Relaxed point defects in Mn2InN (I4/mmm)

Each is one defect in a periodic cell, named by the atoms that it adds and removes. Nearby atoms may have rearranged, and its site needn't be the most stable one. Unless it was free, the lattice is the bulk crystal's, which may come from another functional.

One In vacancy (In31Mn64N32, net moment 1.7 μB), relaxed in r2SCAN:
127
Lattice="-6.0292 -6.0292 0 -12.0584 0 0 -24.1167 0 -25.5673" pbc="T T T"
In -33.158 -3.013 -24.169
In -27.129 -3.013 -24.169
In -39.349 -6.027 -24.149
In -36.173 -6.027 -24.127
In -32.997 -6.027 -24.149
In -30.144 -3.174 -24.149
In -36.173 -2.851 -24.149
Mn -34.662 -4.516 -22.216
Mn -31.639 -4.532 -22.187
Mn -28.648 -4.532 -22.187
Mn -25.625 -4.516 -22.216
Mn -31.654 -1.509 -22.216
Mn -28.633 -1.509 -22.216
Mn -25.609 -1.493 -22.187
Mn -22.619 -1.493 -22.187
N -34.664 -4.518 -20.277
N -31.648 -4.523 -20.256
N -28.639 -4.523 -20.256
N -25.624 -4.518 -20.277
N -31.653 -1.507 -20.277
N -28.634 -1.507 -20.277
N -25.618 -1.502 -20.256
N -22.61 -1.502 -20.256
Mn -36.173 -6.027 -20.2
Mn -33.159 -6.027 -20.187
Mn -30.144 -6.027 -20.186
Mn -27.128 -6.027 -20.187
Mn -33.158 -3.013 -20.187
Mn -30.144 -3.012 -20.187
Mn -27.129 -3.013 -20.187
Mn -24.114 -3.013 -20.187
Mn -31.651 -4.519 -18.178
Mn -28.636 -4.519 -18.178
Mn -25.621 -4.521 -18.188
Mn -22.608 -4.521 -18.188
Mn -28.637 -1.505 -18.188
Mn -25.622 -1.506 -18.178
Mn -22.606 -1.506 -18.178
Mn -19.592 -1.505 -18.188
N -33.164 -6.027 -18.11
N -30.144 -6.027 -18.109
N -27.123 -6.027 -18.11
N -24.114 -6.027 -18.118
N -30.144 -3.006 -18.11
N -27.129 -3.013 -18.111
N -24.114 -3.019 -18.11
N -21.1 -3.013 -18.111
Mn -33.158 -6.027 -16.181
Mn -30.144 -6.027 -16.182
Mn -27.129 -6.027 -16.181
Mn -24.114 -6.027 -16.187
Mn -30.144 -3.013 -16.181
Mn -27.129 -3.013 -16.181
Mn -24.114 -3.013 -16.181
Mn -21.1 -3.013 -16.181
In -28.636 -4.52 -14.242
In -25.621 -4.52 -14.244
In -22.607 -4.52 -14.244
In -19.592 -4.52 -14.242
In -25.621 -1.505 -14.242
In -22.607 -1.505 -14.242
In -19.592 -1.505 -14.244
In -16.578 -1.505 -14.244
In -25.621 -4.52 -11.354
In -22.607 -4.52 -11.354
In -19.592 -4.52 -11.354
In -16.578 -4.52 -11.354
In -22.607 -1.505 -11.354
In -19.592 -1.505 -11.354
In -16.578 -1.505 -11.354
In -13.563 -1.505 -11.354
Mn -24.114 -6.027 -9.413
Mn -21.1 -6.027 -9.414
Mn -18.085 -6.027 -9.414
Mn -15.07 -6.027 -9.414
Mn -21.1 -3.013 -9.416
Mn -18.085 -3.012 -9.414
Mn -15.071 -3.013 -9.416
Mn -12.056 -3.013 -9.414
N -24.114 -6.027 -7.481
N -21.105 -6.027 -7.484
N -18.085 -6.027 -7.489
N -15.065 -6.027 -7.484
N -21.1 -3.013 -7.485
N -18.085 -3.007 -7.484
N -15.071 -3.013 -7.485
N -12.056 -3.018 -7.484
Mn -22.607 -4.52 -7.411
Mn -19.592 -4.52 -7.417
Mn -16.578 -4.52 -7.417
Mn -13.563 -4.52 -7.411
Mn -19.592 -1.505 -7.411
Mn -16.578 -1.505 -7.411
Mn -13.563 -1.505 -7.417
Mn -10.549 -1.505 -7.417
Mn -21.101 -6.027 -5.404
Mn -18.085 -6.027 -5.395
Mn -15.069 -6.027 -5.404
Mn -12.056 -6.027 -5.397
Mn -18.085 -3.011 -5.404
Mn -15.071 -3.013 -5.402
Mn -12.056 -3.014 -5.404
Mn -9.041 -3.013 -5.402
N -19.597 -4.516 -5.338
N -16.573 -4.516 -5.338
N -13.562 -4.521 -5.324
N -10.55 -4.521 -5.324
N -16.579 -1.504 -5.324
N -13.568 -1.51 -5.338
N -10.544 -1.51 -5.338
N -7.533 -1.504 -5.324
Mn -19.588 -4.524 -3.407
Mn -16.582 -4.524 -3.407
Mn -13.562 -4.521 -3.387
Mn -10.55 -4.521 -3.387
Mn -16.579 -1.505 -3.387
Mn -13.559 -1.501 -3.407
Mn -10.553 -1.501 -3.407
Mn -7.533 -1.505 -3.387
In -15.071 -3.013 -1.474
In -9.041 -3.013 -1.474
In -18.085 -6.027 -1.405
In -15.098 -6.027 -1.442
In -12.056 -6.027 -1.421
In -9.013 -6.027 -1.442
In -12.056 -2.985 -1.442
In -6.027 -3.041 -1.442
